Relaxed structures from a DFT study of an O vacancy near the interface of amorphous ZrO2 on amorphous Al2O3

They can include metastable forms and reference structures, such as a clean host or a free molecule. Learned potentials proposed many of the starting structures, and made any amorphous part.

A periodic cell (Al52O157Zr40, charge +2), relaxed in HSE06:
249
Lattice="11 0 0 0 11 0 0 0 23.5601" pbc="T T T"
Zr 0.113 6.352 0.164
Zr 1.229 9.277 0.347
Zr 4.541 2.365 0.521
O 3.821 5.198 0.463
O 7.318 7.145 0.536
O 2.408 10.983 0.549
O 9.557 2.813 0.588
Zr 7.916 1.792 0.661
Zr 4.685 9.807 0.742
O 10.345 8.425 1.137
Zr 8.248 8.698 1.104
O 1.806 7.348 1.178
O 4.531 7.597 1.298
O 7.471 4.82 1.532
O 6.622 9.892 1.481
O 0.983 1.678 1.652
O 9.002 0.405 1.822
Zr 5.408 5.672 1.944
O 4.084 1.32 2.114
O 5.019 3.679 2.142
O 10.136 6.08 2.087
O 6.731 1.536 2.499
O 1.334 9.434 2.496
O 3.813 9.834 2.505
Zr 10.283 1.692 2.691
Zr 2.304 0.387 2.752
Zr 3.119 7.944 3.035
Zr 10.893 7.799 3.083
O 8.543 9.012 3.141
Zr 8.512 5.235 3.184
O 6.879 6.604 3.322
Zr 7.395 10.804 3.325
O 4.053 6.129 3.396
O 9.457 3.319 3.585
Zr 5.008 2.351 3.706
O 1.539 6.768 3.748
O 0.509 0.642 3.927
O 3.109 1.501 4.35
O 8.959 0.694 4.448
O 7.126 4.074 4.369
O 9.445 6.893 4.411
O 6.261 9.639 4.476
O 4.42 3.981 4.747
Zr 7.511 7.914 4.842
Zr 2.792 5.353 4.949
O 3.6 8.486 4.921
O 0.156 8.856 4.891
O 6.383 1.626 5.183
Zr 8.272 2.581 5.235
Zr 10.554 10.649 5.478
O 1.879 3.616 5.672
O 8.904 9.131 5.912
Zr 5.851 4.748 6.046
O 7.322 6.172 5.99
O 4.332 0.408 6.247
Zr 4.771 9.439 6.185
O 1.334 6.143 6.251
Zr 10.52 7.309 6.267
O 10.055 2.396 6.36
O 9.932 5.318 6.412
Zr 2.647 1.639 6.451
O 3.931 5.96 6.487
O 1.335 0.094 6.597
O 6.526 8.506 6.655
O 7.471 3.514 6.869
Zr 0.515 4.207 7.096
O 4.648 3.186 7.201
O 7.87 0.887 7.423
Zr 5.819 1.452 7.384
O 0.924 8.272 7.516
Zr 7.862 9.762 7.62
O 9.999 10.632 7.559
Zr 8.303 5.333 7.751
Zr 2.575 6.998 7.878
O 9.24 7.338 7.912
O 3.677 8.82 7.935
O 1.383 2.502 7.962
O 5.856 10.482 8.049
O 6.224 5.264 8.093
Zr 9.605 1.734 8.249
O 9.843 3.872 8.522
Zr 0.743 10.02 8.519
O 3.556 1.032 8.568
O 1.38 5.413 8.562
Zr 4.9 4.143 9.07
O 5.971 2.333 9.262
O 3.97 6.035 9.449
O 0.033 0.852 9.544
O 8.331 9.406 9.526
Zr 4.247 10.089 9.547
O 8.451 5.667 9.743
Zr 2.094 1.857 9.83
O 3.058 3.687 9.867
O 2.152 10.455 9.92
Zr 9.424 7.512 10.022
O 10.98 8.883 10.033
O 8.905 2.166 10.107
O 2.123 7.439 10.061
O 5.722 8.556 10.131
Zr 1.969 5.392 10.513
O 0.701 3.748 10.68
Zr 9.529 4.075 10.666
O 5.69 10.99 10.726
Zr 4.492 7.238 11.035
O 5.528 4.047 11.092
O 10.623 6.138 11.113
Zr 5.579 1.917 11.222
Zr 7.179 9.675 11.218
O 3.641 1.584 11.378
O 3.604 9.035 11.386
Zr 10.112 0.872 11.505
O 8.393 7.953 11.647
Zr 1.502 8.98 11.564
O 1.215 1.472 11.79
O 8.125 0.39 11.949
O 8.192 4.452 12.181
O 3.162 6.042 12.15
O 6.144 6.582 12.177
O 10.096 2.739 12.283
Al 6.481 4.844 12.296
O 10.919 10.136 12.303
Al 0.806 3.196 12.4
Al 2.693 1.242 12.898
Al 10.733 6.316 12.909
O 6.426 2.154 13.014
O 1.088 7.5 13.005
Al 7.496 7.383 13.147
O 0.639 4.816 13.205
O 6.862 9.131 13.17
O 2.093 10.478 13.364
O 2.186 2.93 13.525
Al 8.062 1.365 13.564
O 9.058 6.341 13.687
O 4.21 0.677 13.802
O 9.78 0.758 13.838
Al 2.727 6.627 13.81
O 6.584 4.672 14.059
Al 0.294 10.686 14.065
Al 8.363 4.568 14.165
O 3.521 8.215 14.15
Al 3.548 10.031 14.418
Al 5.574 1.533 14.47
O 8.609 2.836 14.491
O 4.355 5.892 14.64
O 6.988 0.469 14.741
Al 1.5 4.082 14.845
O 6.753 7.345 14.912
Al 6.824 9.697 14.86
O 0.824 1.197 15.06
Al 10.188 2.122 15.102
O 1.923 5.827 15.236
Al 4.88 7.559 15.187
Al 5.373 4.651 15.323
O 5.149 9.511 15.443
O 10.797 9.641 15.398
O 10.801 3.827 15.473
O 5.18 2.856 15.575
O 8.211 9.171 15.82
O 3.022 10.778 15.938
O 8.401 5.211 15.986
Al 8.195 7.297 16.089
Al 2.154 1.314 16.215
O 2.35 3.167 16.156
O 9.973 7.062 16.366
O 9.6 1.199 16.497
Al 10.206 5.163 16.616
Al 9.306 10.398 16.552
Al 0.042 8.438 16.672
O 4.344 7.363 16.852
Al 2.197 6.211 16.987
O 5.847 4.894 17.072
Al 4.333 10.283 17.151
Al 5.473 2.409 17.322
O 1.603 7.885 17.332
O 5.256 0.738 17.372
O 7.211 2.835 17.548
Al 7.634 4.64 17.544
O 0.68 5.448 17.537
Al 8.469 1.634 17.748
O 7.381 7.154 17.698
O 10.331 9.655 17.817
O 8.006 10.948 17.821
O 2.456 1.508 17.917
Al 2.495 3.351 17.941
O 3.161 5.158 18.045
Al 5.634 7.618 17.989
O 9.543 4.323 18.111
O 5.543 9.344 18.195
O 2.97 10.028 18.382
O 4.353 3.145 18.564
Al 4.864 4.976 18.606
Al 2.125 8.611 18.869
Al 6.893 10.196 18.912
O 1.147 3.48 19.121
Al 0.131 4.974 19.224
O 9.067 2.006 19.331
O 7.617 5.086 19.303
O 5.323 6.564 19.34
Al 2.655 0.459 19.417
Al 10.685 10.314 19.418
Al 8.02 6.94 19.481
O 0.835 0.576 19.713
O 9.741 6.793 19.689
Al 8.804 3.779 19.815
O 7.641 8.834 19.756
O 0.675 8.926 19.863
O 1.139 6.176 20.122
O 3.064 7.865 20.133
O 6.678 0.344 20.309
Al 0.951 2.249 20.383
O 5.336 4.395 20.396
O 2.715 1.918 20.468
Al 3.954 3.138 20.483
Al 0.031 7.464 20.614
O 9.46 10.75 20.59
Al 8.235 1.203 20.723
O 10.281 4.103 20.75
O 3.794 10.552 20.752
Al 2.718 6.234 20.925
O 7.843 2.96 21.129
Al 5.766 6.042 21.106
O 2.983 4.448 21.238
O 7.281 6.965 21.195
Al 4.004 8.799 21.341
Al 5.238 0.327 21.465
O 5.064 2.176 21.476
Al 7.258 8.692 21.479
Al 6.312 3.456 21.748
O 4.375 6.888 21.872
O 5.661 9.337 21.944
O 0.392 2.217 22.102
O 0.089 7.885 22.343
Al 9.582 10.562 22.318
O 8.366 0.836 22.523
O 6.419 5.058 22.506
Al 10.363 3.691 22.626
O 2.037 6.262 22.584
O 8.478 9.225 22.671
Al 2.47 4.45 22.988
O 9.436 5.316 22.983
O 3.172 8.797 23.003
O 0.107 10.798 23.119
O 5.094 0.471 23.285
Al 1.326 1.376 23.442
O 2.724 2.668 23.352
O 6.417 2.805 23.461
O 0.75 4.432 23.503
Al 7.78 5.57 23.468
Al 3.403 6.946 23.541

A periodic cell (Al52O157Zr40, charge +1, net moment 1 μB), relaxed in HSE06:
249
Lattice="11 0 0 0 11 0 0 0 23.5601" pbc="T T T"
O 0.73 4.449 0.047
O 9.574 3.055 0.25
Zr 0.069 6.461 0.208
Zr 1.139 9.436 0.332
Zr 4.642 2.225 0.444
O 2.32 0.132 0.522
O 3.844 5.329 0.502
O 7.05 7.154 0.539
Zr 8.111 1.77 0.825
Zr 4.47 9.976 0.993
Zr 8.033 8.787 1.097
O 9.946 8.013 1.169
O 1.474 7.584 1.402
O 4.386 7.687 1.397
O 8.503 10.89 1.412
O 0.908 1.954 1.647
O 7.531 4.905 1.604
O 6.254 9.708 1.748
Zr 5.447 5.696 1.897
O 4.352 1.023 2
Zr 10.6 3.5 1.967
O 5.023 3.63 2.04
O 10.297 5.562 2.118
O 0.672 9.849 2.286
O 3.262 9.804 2.612
Zr 2.064 0.527 2.729
O 6.977 1.647 2.663
Zr 10.868 7.923 3.037
Zr 3.093 7.821 3.14
O 8.432 8.964 3.17
Zr 7.381 10.754 3.302
Zr 8.354 5.301 3.445
O 4.026 6.032 3.366
O 6.723 6.648 3.356
Zr 5.136 2.395 3.654
O 9.462 3.517 3.719
O 1.494 6.787 3.812
O 3.211 1.643 4.066
O 6.964 3.948 4.272
O 9.48 6.912 4.293
O 0.932 0.726 4.435
O 8.857 0.501 4.532
O 6.209 9.696 4.577
O 4.413 3.939 4.766
O 0.146 8.9 4.84
Zr 7.477 7.945 4.865
Zr 2.844 5.301 4.967
O 3.621 8.347 4.999
Zr 8.305 2.445 5.102
O 6.298 1.637 5.285
O 1.76 3.611 5.484
Zr 10.488 10.706 5.53
O 7.523 6.032 5.757
Zr 2.274 1.488 5.931
O 8.899 9.023 5.949
Zr 5.902 4.678 6.014
Zr 10.61 7.286 6.208
Zr 4.748 9.454 6.18
O 4.045 0.426 6.271
O 10.056 2.057 6.293
O 10.095 5.272 6.334
O 1.447 6.117 6.288
O 4.002 5.893 6.505
O 7.691 3.496 6.746
O 6.484 8.378 6.652
O 1.253 10.927 6.775
Zr 0.654 4.19 7.139
O 4.828 3.295 7.236
Zr 5.675 1.427 7.424
O 7.75 0.824 7.529
O 0.943 8.214 7.523
Zr 8.454 5.252 7.647
Zr 7.813 9.713 7.6
O 9.895 10.565 7.594
O 1.638 2.434 7.804
Zr 2.647 6.997 7.864
O 9.352 7.225 7.869
O 3.693 8.783 7.943
O 5.784 10.388 7.937
O 6.386 5.318 7.985
Zr 9.504 1.661 8.218
O 9.974 3.782 8.436
Zr 0.703 9.99 8.522
O 1.478 5.382 8.576
O 3.936 1.012 8.876
Zr 5.068 4.236 9.049
O 6.134 2.419 9.227
O 0.037 0.861 9.485
O 4.077 6.06 9.467
O 8.327 9.299 9.475
Zr 4.292 10.065 9.549
O 8.532 5.568 9.675
Zr 2.247 1.833 9.755
O 3.195 3.669 9.812
O 2.176 10.453 9.852
Zr 9.457 7.443 9.986
O 8.936 2.185 10.117
O 2.189 7.407 10.088
O 10.993 8.81 10.077
O 5.769 8.539 10.159
Zr 2.097 5.349 10.505
Zr 9.598 4.055 10.641
O 0.799 3.747 10.657
O 5.795 10.975 10.71
Zr 5.607 1.919 11.121
O 5.6 4.069 11.08
O 10.645 6.103 11.11
Zr 4.537 7.258 11.073
Zr 7.26 9.657 11.208
O 3.692 1.623 11.43
O 3.626 9.051 11.406
Zr 10.202 0.879 11.463
O 8.437 7.91 11.626
Zr 1.531 8.956 11.556
O 1.29 1.469 11.737
O 8.236 0.347 11.925
O 8.268 4.464 12.176
O 3.216 6.019 12.172
O 6.192 6.575 12.193
O 10.175 2.736 12.267
Al 6.551 4.839 12.284
O 10.977 10.145 12.295
Al 0.881 3.188 12.373
Al 2.737 1.238 12.899
O 6.482 2.123 12.929
Al 10.776 6.299 12.889
O 1.128 7.489 13.002
Al 7.549 7.378 13.138
O 0.696 4.807 13.204
O 6.925 9.125 13.163
O 2.126 10.489 13.387
Al 8.123 1.356 13.516
O 2.22 2.913 13.537
O 9.11 6.347 13.69
O 4.252 0.667 13.809
O 9.832 0.763 13.84
Al 2.759 6.627 13.812
O 6.627 4.651 14.044
Al 8.413 4.569 14.144
Al 0.335 10.695 14.064
O 3.558 8.217 14.152
Al 5.63 1.547 14.4
Al 3.586 10.039 14.426
O 8.652 2.836 14.46
O 4.391 5.891 14.64
O 7.034 0.479 14.706
Al 1.533 4.089 14.839
Al 6.861 9.711 14.842
O 6.786 7.343 14.902
O 0.86 1.208 15.075
Al 10.225 2.13 15.089
O 1.956 5.838 15.244
Al 4.918 7.558 15.184
Al 5.407 4.64 15.299
O 5.191 9.514 15.442
O 10.832 9.651 15.4
O 5.231 2.84 15.549
O 10.836 3.842 15.477
O 8.244 9.184 15.809
O 3.066 10.797 15.949
O 8.435 5.226 15.956
Al 8.221 7.314 16.072
Al 2.194 1.336 16.215
O 2.393 3.19 16.163
O 9.995 7.085 16.373
O 9.633 1.216 16.487
Al 9.339 10.416 16.54
Al 10.242 5.189 16.603
Al 0.068 8.459 16.685
O 4.35 7.367 16.847
O 5.86 4.897 17.047
Al 2.248 6.242 16.989
Al 4.367 10.298 17.156
Al 5.506 2.418 17.314
O 1.632 7.911 17.347
O 5.287 0.747 17.422
O 7.248 2.853 17.535
Al 7.646 4.666 17.494
O 0.706 5.506 17.547
Al 8.504 1.648 17.736
O 7.386 7.159 17.666
O 10.361 9.69 17.82
O 8.029 10.966 17.797
O 2.473 1.535 17.922
Al 2.536 3.377 17.953
Al 5.643 7.623 17.988
O 9.562 4.358 18.08
O 3.184 5.177 18.061
O 5.566 9.348 18.189
O 2.999 10.043 18.386
O 4.398 3.168 18.563
Al 4.895 4.981 18.609
Al 2.137 8.643 18.885
Al 6.916 10.219 18.893
O 1.163 3.539 19.123
Al 0.139 5.048 19.217
O 7.615 5.114 19.242
O 9.13 2.026 19.31
O 5.326 6.573 19.341
Al 2.698 0.483 19.415
Al 8.04 6.951 19.444
Al 10.692 10.35 19.434
O 0.874 0.593 19.722
Al 8.789 3.805 19.735
O 9.766 6.839 19.673
O 7.689 8.836 19.697
O 0.683 8.958 19.866
O 1.117 6.204 20.231
O 3.046 7.898 20.178
O 6.699 0.403 20.264
Al 1.018 2.267 20.335
O 2.768 1.977 20.434
O 5.346 4.409 20.427
Al 3.985 3.199 20.56
O 9.456 10.76 20.598
Al 8.264 1.251 20.714
O 10.234 4.23 20.675
Al 0.016 7.533 20.654
O 3.757 10.618 20.751
O 7.827 3.006 21.029
Al 2.702 6.285 21.008
Al 5.78 6.038 21.122
O 7.293 6.952 21.158
O 2.987 4.51 21.334
Al 5.281 0.28 21.435
Al 7.259 8.682 21.402
Al 3.982 8.881 21.35
O 5.061 2.209 21.595
O 5.672 9.355 21.701
Al 6.384 3.426 21.84
O 4.391 6.918 21.888
O 0.476 2.371 22.032
Al 10.39 3.856 22.419
O 0.104 8.036 22.381
Al 9.482 10.601 22.353
O 8.407 0.968 22.494
O 6.439 5.038 22.555
O 8.393 9.233 22.644
O 2.034 6.354 22.726
O 9.442 5.512 22.919
O 3.162 8.869 23.046
Al 2.512 4.512 23.096
O 0.027 10.919 23.098
O 5.101 0.348 23.221
Al 1.298 1.528 23.439
O 2.78 2.746 23.429
O 6.559 2.694 23.526
Al 7.781 5.653 23.519
Al 3.525 7.046 23.506

A periodic cell (Al52O157Zr40), relaxed in HSE06:
249
Lattice="11 0 0 0 11 0 0 0 23.5601" pbc="T T T"
O 6.561 2.709 0.004
Al 3.336 7.074 0.043
O 0.71 4.443 0.056
O 9.534 3.127 0.165
Zr 0.06 6.455 0.186
Zr 1.123 9.393 0.35
Zr 4.655 2.218 0.441
O 3.769 5.346 0.534
O 7.17 7.202 0.518
O 2.314 0.108 0.583
Zr 8.175 1.808 0.894
Zr 4.509 9.95 1.001
O 10.163 8.214 1.1
Zr 8.128 8.824 1.06
O 1.726 7.509 1.243
O 4.409 7.704 1.397
O 8.559 10.897 1.448
O 7.487 4.922 1.599
O 0.85 1.899 1.656
O 6.327 9.699 1.703
Zr 5.386 5.707 1.892
O 4.4 1.034 2.009
Zr 10.519 3.419 1.968
O 5.001 3.645 2.049
O 10.172 5.76 2.094
O 0.845 9.709 2.383
Zr 2.083 0.5 2.734
O 3.394 9.838 2.675
O 6.989 1.622 2.751
Zr 3.029 7.866 3.11
Zr 10.758 7.869 3.083
O 8.509 8.894 3.146
Zr 7.422 10.722 3.278
Zr 8.326 5.323 3.416
O 3.96 6.067 3.355
O 6.676 6.65 3.376
Zr 5.134 2.393 3.646
O 9.502 3.637 3.809
O 1.419 6.817 3.769
O 3.208 1.642 4.069
O 6.948 3.947 4.252
O 0.927 0.708 4.443
O 9.429 6.897 4.383
O 8.846 0.495 4.552
O 6.209 9.681 4.55
O 4.397 3.959 4.753
Zr 2.829 5.31 4.947
Zr 7.446 7.922 4.885
O 0.092 8.882 4.886
O 3.555 8.339 5.02
Zr 8.308 2.463 5.052
O 6.257 1.699 5.345
O 1.759 3.61 5.502
Zr 10.472 10.705 5.544
O 7.473 6.026 5.793
Zr 2.258 1.489 5.921
Zr 5.894 4.637 6.01
O 8.839 9.054 5.951
Zr 4.718 9.45 6.149
Zr 10.599 7.29 6.242
O 4.022 0.416 6.265
O 10.046 2.043 6.293
O 1.436 6.127 6.273
O 10.089 5.283 6.381
O 3.983 5.889 6.503
O 7.704 3.493 6.73
O 6.441 8.374 6.655
O 1.244 10.928 6.791
Zr 0.649 4.191 7.143
O 4.792 3.29 7.248
Zr 5.658 1.423 7.414
O 7.731 0.81 7.559
O 0.937 8.204 7.553
Zr 7.784 9.707 7.606
O 9.884 10.554 7.607
Zr 8.433 5.246 7.652
O 1.621 2.433 7.816
Zr 2.658 6.991 7.841
O 9.312 7.247 7.879
O 3.679 8.783 7.942
O 5.756 10.386 7.929
O 6.371 5.29 8
Zr 9.486 1.656 8.211
O 9.963 3.77 8.445
Zr 0.695 9.989 8.525
O 1.469 5.397 8.574
O 3.913 1.01 8.873
Zr 5.045 4.227 9.052
O 6.117 2.418 9.229
O 0.025 0.86 9.492
O 4.06 6.061 9.457
O 8.32 9.304 9.487
Zr 4.28 10.068 9.537
O 8.53 5.568 9.681
Zr 2.233 1.833 9.751
O 3.17 3.673 9.829
O 2.166 10.449 9.862
Zr 9.449 7.448 9.988
O 8.921 2.18 10.123
O 2.201 7.416 10.121
O 10.988 8.807 10.088
O 5.759 8.535 10.153
Zr 2.076 5.358 10.507
Zr 9.591 4.046 10.634
O 0.78 3.749 10.656
O 5.789 10.974 10.701
Zr 5.608 1.917 11.123
O 5.588 4.066 11.085
O 10.65 6.107 11.106
Zr 4.513 7.263 11.064
Zr 7.247 9.655 11.206
O 3.692 1.621 11.429
O 3.63 9.062 11.416
Zr 10.193 0.876 11.46
O 8.428 7.908 11.629
Zr 1.532 8.962 11.558
O 1.284 1.471 11.736
O 8.228 0.344 11.93
O 8.259 4.463 12.172
O 3.217 6.007 12.176
O 6.181 6.579 12.188
O 10.167 2.732 12.27
Al 6.543 4.845 12.278
O 10.97 10.147 12.299
Al 0.874 3.187 12.37
Al 2.736 1.239 12.894
O 6.478 2.122 12.934
Al 10.777 6.299 12.885
O 1.13 7.487 13.007
Al 7.541 7.376 13.136
O 0.693 4.806 13.199
O 6.919 9.125 13.164
O 2.125 10.489 13.378
Al 8.118 1.357 13.516
O 2.216 2.913 13.533
O 9.111 6.344 13.683
O 4.247 0.67 13.814
O 9.826 0.761 13.846
Al 2.762 6.625 13.811
O 6.628 4.661 14.039
Al 8.413 4.57 14.133
Al 0.333 10.695 14.062
O 3.557 8.216 14.151
Al 5.627 1.547 14.409
Al 3.583 10.037 14.418
O 8.649 2.837 14.459
O 4.395 5.9 14.645
O 7.034 0.48 14.707
Al 1.536 4.081 14.838
Al 6.864 9.713 14.841
O 6.79 7.344 14.902
O 0.86 1.204 15.073
Al 10.223 2.128 15.088
O 1.962 5.828 15.238
Al 4.921 7.565 15.186
Al 5.414 4.653 15.299
O 5.193 9.515 15.432
O 10.836 9.646 15.394
O 5.231 2.858 15.537
O 10.837 3.837 15.466
O 8.249 9.187 15.804
O 8.438 5.228 15.948
O 3.054 10.778 15.94
Al 8.224 7.317 16.075
Al 2.199 1.324 16.213
O 2.395 3.179 16.16
O 10 7.084 16.369
O 9.637 1.217 16.49
Al 9.342 10.417 16.54
Al 10.242 5.185 16.593
Al 0.075 8.456 16.682
O 4.365 7.385 16.851
O 5.87 4.902 17.045
Al 2.248 6.227 16.985
Al 4.377 10.292 17.14
Al 5.512 2.426 17.298
O 1.639 7.899 17.335
O 5.28 0.758 17.351
O 7.254 2.848 17.514
Al 7.656 4.656 17.484
O 0.712 5.484 17.527
Al 8.508 1.647 17.741
O 7.39 7.172 17.667
O 10.369 9.692 17.811
O 8.034 10.965 17.797
O 2.501 1.521 17.915
Al 2.563 3.363 17.952
O 3.203 5.168 18.046
Al 5.652 7.638 17.998
O 9.567 4.347 18.064
O 5.59 9.368 18.184
O 3.018 10.028 18.37
O 4.423 3.167 18.56
Al 4.915 4.986 18.621
Al 2.159 8.626 18.876
Al 6.946 10.211 18.913
O 1.183 3.518 19.114
Al 0.159 5.024 19.2
O 7.619 5.113 19.223
O 9.123 2.037 19.311
O 5.33 6.586 19.346
Al 2.728 0.462 19.412
Al 8.038 6.942 19.449
Al 10.716 10.345 19.426
O 0.905 0.582 19.715
Al 8.791 3.814 19.736
O 9.766 6.837 19.664
O 7.704 8.827 19.709
O 0.698 8.946 19.838
O 1.146 6.201 20.164
O 3.064 7.888 20.169
O 6.713 0.401 20.273
Al 1.06 2.251 20.338
O 2.809 1.961 20.418
O 5.347 4.429 20.434
Al 4.012 3.195 20.57
Al 0.037 7.515 20.627
O 9.476 10.775 20.571
Al 8.272 1.272 20.733
O 10.248 4.237 20.655
O 3.78 10.594 20.738
O 7.818 3.028 21.023
Al 2.714 6.267 21.001
Al 5.747 6.054 21.163
O 7.281 6.943 21.156
O 2.99 4.481 21.332
Al 5.29 0.264 21.44
Al 7.276 8.672 21.416
Al 3.991 8.846 21.375
O 5.087 2.211 21.606
O 5.687 9.34 21.713
Al 6.404 3.43 21.891
O 4.346 6.918 21.928
O 0.507 2.367 22.022
O 0.13 8.023 22.34
Al 9.521 10.636 22.326
Al 10.417 3.859 22.396
O 8.465 0.999 22.495
O 6.423 5.058 22.585
O 8.441 9.259 22.61
O 1.979 6.298 22.654
O 9.448 5.568 22.88
O 3.141 8.893 23.038
Al 2.486 4.491 23.098
O 0.064 10.92 23.09
O 5.079 0.336 23.216
O 2.773 2.725 23.445
Al 1.288 1.501 23.459
Al 7.797 5.655 23.524

A periodic cell (Al52O157Zr40), relaxed in HSE06:
249
Lattice="11 0 0 0 11 0 0 0 23.5601" pbc="T T T"
Al 7.729 5.666 0.018
Al 3.278 7.132 0.072
O 0.708 4.493 0.172
Zr 0.04 6.533 0.17
Zr 1.087 9.465 0.386
Zr 4.618 2.246 0.453
O 9.596 3.052 0.499
O 3.738 5.406 0.53
O 2.264 0.165 0.589
O 7.096 7.219 0.55
Zr 8.107 1.795 0.808
Zr 4.457 9.978 1.023
O 10.069 8.227 1.074
Zr 8.042 8.871 1.055
O 1.661 7.553 1.242
O 4.36 7.761 1.42
O 8.535 10.933 1.43
O 0.877 2.005 1.722
O 7.421 4.972 1.66
O 6.287 9.77 1.718
Zr 5.314 5.773 1.9
O 4.352 1.07 2.012
O 4.983 3.672 2.023
O 10.313 5.818 2.133
Zr 10.977 3.841 2.251
O 0.75 9.76 2.38
O 6.964 1.656 2.622
O 3.308 9.863 2.663
Zr 2.073 0.581 2.77
Zr 10.64 7.988 3.07
O 8.464 8.92 3.115
Zr 2.956 7.916 3.209
O 3.819 6.09 3.307
Zr 7.371 10.78 3.329
O 6.563 6.649 3.442
Zr 8.202 5.295 3.504
O 9.468 3.574 3.609
Zr 5.14 2.44 3.653
O 1.276 6.943 3.851
O 3.267 1.603 4.117
O 8.946 0.604 4.325
O 6.91 3.9 4.315
Zr 2.421 4.972 4.429
O 9.369 6.918 4.377
O 0.964 0.66 4.452
O 6.138 9.637 4.508
O 4.294 3.993 4.677
Zr 7.466 7.958 4.893
O 10.978 8.895 4.928
Zr 8.322 2.434 5.077
O 3.482 8.447 5.057
O 6.381 1.533 5.223
O 1.677 3.391 5.509
Zr 10.405 10.759 5.559
O 7.526 5.945 5.712
O 8.63 9.416 5.782
Zr 2.276 1.407 5.95
Zr 5.683 4.894 5.99
Zr 10.883 7.147 6.118
O 10.105 1.863 6.243
O 1.627 5.931 6.157
Zr 4.754 9.452 6.16
O 4.095 0.418 6.303
O 10.23 5.168 6.278
O 4.243 6.097 6.601
O 6.479 8.325 6.654
O 7.984 3.327 6.828
O 1.269 10.85 6.779
O 4.902 3.317 7.159
Zr 0.786 4.141 7.19
Zr 5.705 1.421 7.4
Zr 8.535 5.201 7.53
O 1.086 8.119 7.465
O 7.75 0.789 7.556
Zr 7.794 9.705 7.595
O 9.906 10.497 7.629
O 9.454 7.232 7.701
O 1.704 2.364 7.843
Zr 2.841 6.947 7.752
O 6.485 5.24 7.939
O 5.802 10.373 7.926
O 3.741 8.788 7.964
Zr 9.489 1.676 8.184
O 10.123 3.744 8.435
O 1.583 5.441 8.549
Zr 0.727 9.918 8.482
O 3.999 1.01 8.91
Zr 5.146 4.232 9.025
O 6.161 2.412 9.193
O 0.039 0.833 9.474
O 4.149 6.051 9.482
O 8.367 9.231 9.469
Zr 4.318 10.06 9.547
O 8.613 5.55 9.563
Zr 2.273 1.796 9.77
O 3.266 3.642 9.765
O 2.191 10.443 9.825
Zr 9.483 7.416 9.915
O 0.059 8.723 10.046
O 8.94 2.205 10.091
O 2.319 7.404 10.234
O 5.78 8.524 10.173
Zr 2.2 5.324 10.479
Zr 9.641 4.057 10.613
O 0.88 3.744 10.659
O 5.853 10.963 10.695
Zr 5.616 1.899 11.084
O 5.649 4.047 11.054
O 10.645 6.076 11.098
Zr 4.507 7.29 11.101
Zr 7.306 9.619 11.188
Zr 10.226 0.868 11.422
O 3.664 9.119 11.449
O 3.708 1.616 11.45
O 8.466 7.855 11.59
Zr 1.567 8.946 11.559
O 1.307 1.452 11.744
O 8.272 0.327 11.901
O 8.288 4.479 12.143
O 10.198 2.731 12.228
O 3.26 5.94 12.203
O 6.196 6.569 12.199
Al 6.568 4.838 12.267
O 10.985 10.132 12.274
Al 0.902 3.183 12.372
Al 2.747 1.226 12.913
O 6.491 2.097 12.901
Al 10.791 6.282 12.868
O 1.151 7.464 13.002
Al 7.578 7.355 13.118
O 0.683 4.784 13.229
O 6.987 9.106 13.154
O 2.124 10.484 13.409
Al 8.137 1.34 13.485
O 2.22 2.896 13.555
O 9.128 6.332 13.693
O 4.259 0.655 13.82
O 9.841 0.759 13.839
Al 2.77 6.598 13.814
O 6.643 4.636 14.031
Al 8.431 4.566 14.128
O 3.566 8.199 14.144
Al 0.331 10.688 14.054
Al 5.646 1.54 14.383
O 8.664 2.83 14.428
Al 3.593 10.029 14.432
O 7.048 0.467 14.688
O 4.405 5.882 14.659
Al 6.868 9.697 14.827
Al 1.522 4.079 14.852
O 6.793 7.336 14.902
O 0.852 1.197 15.096
Al 10.222 2.121 15.09
Al 4.924 7.551 15.187
Al 5.426 4.632 15.294
O 1.964 5.824 15.251
O 5.197 9.506 15.425
O 10.815 9.645 15.39
O 5.242 2.832 15.538
O 10.828 3.83 15.501
O 8.23 9.185 15.831
O 8.432 5.21 15.971
O 3.068 10.798 15.954
Al 8.206 7.317 16.089
Al 2.187 1.334 16.231
O 2.388 3.186 16.179
O 9.978 7.087 16.394
O 9.613 1.225 16.493
Al 9.321 10.426 16.541
Al 10.232 5.185 16.618
Al 0.053 8.465 16.684
O 4.337 7.372 16.849
Al 2.241 6.24 16.995
O 5.847 4.884 17.057
Al 4.346 10.319 17.177
Al 5.495 2.433 17.315
O 1.619 7.914 17.341
O 5.28 0.76 17.432
O 7.24 2.856 17.528
Al 7.636 4.662 17.508
O 0.704 5.495 17.547
Al 8.493 1.658 17.75
O 7.355 7.156 17.675
O 10.356 9.714 17.813
O 8.018 10.977 17.814
O 2.459 1.539 17.941
Al 2.518 3.38 17.973
Al 5.616 7.634 18.002
O 9.568 4.374 18.121
O 3.177 5.177 18.074
O 5.542 9.361 18.191
O 2.969 10.067 18.393
O 4.393 3.172 18.586
Al 4.888 4.987 18.629
Al 2.122 8.654 18.878
Al 6.891 10.234 18.899
O 1.145 3.539 19.15
Al 0.126 5.04 19.228
O 9.095 2.056 19.327
O 7.593 5.11 19.251
Al 2.663 0.5 19.446
O 5.298 6.587 19.357
Al 10.677 10.378 19.429
Al 7.994 6.947 19.46
O 9.722 6.84 19.682
O 7.652 8.84 19.697
O 0.84 0.629 19.759
Al 8.788 3.833 19.785
O 0.661 8.978 19.84
O 1.11 6.231 20.172
O 3.026 7.917 20.172
O 6.67 0.415 20.275
Al 0.985 2.303 20.406
O 2.736 1.996 20.467
O 5.32 4.44 20.462
Al 3.959 3.214 20.582
Al 10.997 7.543 20.613
O 9.429 10.789 20.581
Al 8.225 1.275 20.718
O 10.23 4.223 20.757
O 3.725 10.628 20.757
Al 2.679 6.302 21.006
O 7.803 3.034 21.06
Al 5.7 6.08 21.186
O 7.238 6.961 21.17
O 2.959 4.519 21.347
Al 5.242 0.288 21.448
Al 7.219 8.694 21.399
Al 3.94 8.879 21.385
O 5.044 2.226 21.601
O 5.637 9.367 21.707
Al 6.35 3.464 21.854
O 4.301 6.954 21.938
O 0.438 2.403 22.115
O 0.051 8.049 22.321
Al 9.479 10.624 22.33
O 8.397 0.992 22.494
Al 10.322 3.839 22.572
O 6.376 5.07 22.607
O 8.369 9.277 22.604
O 1.931 6.335 22.659
O 9.394 5.484 22.99
O 3.094 8.934 23.048
Al 2.469 4.541 23.118
O 10.991 10.941 23.122
O 5.05 0.36 23.227
Al 1.247 1.575 23.537
O 6.549 2.705 23.522
O 2.752 2.777 23.454
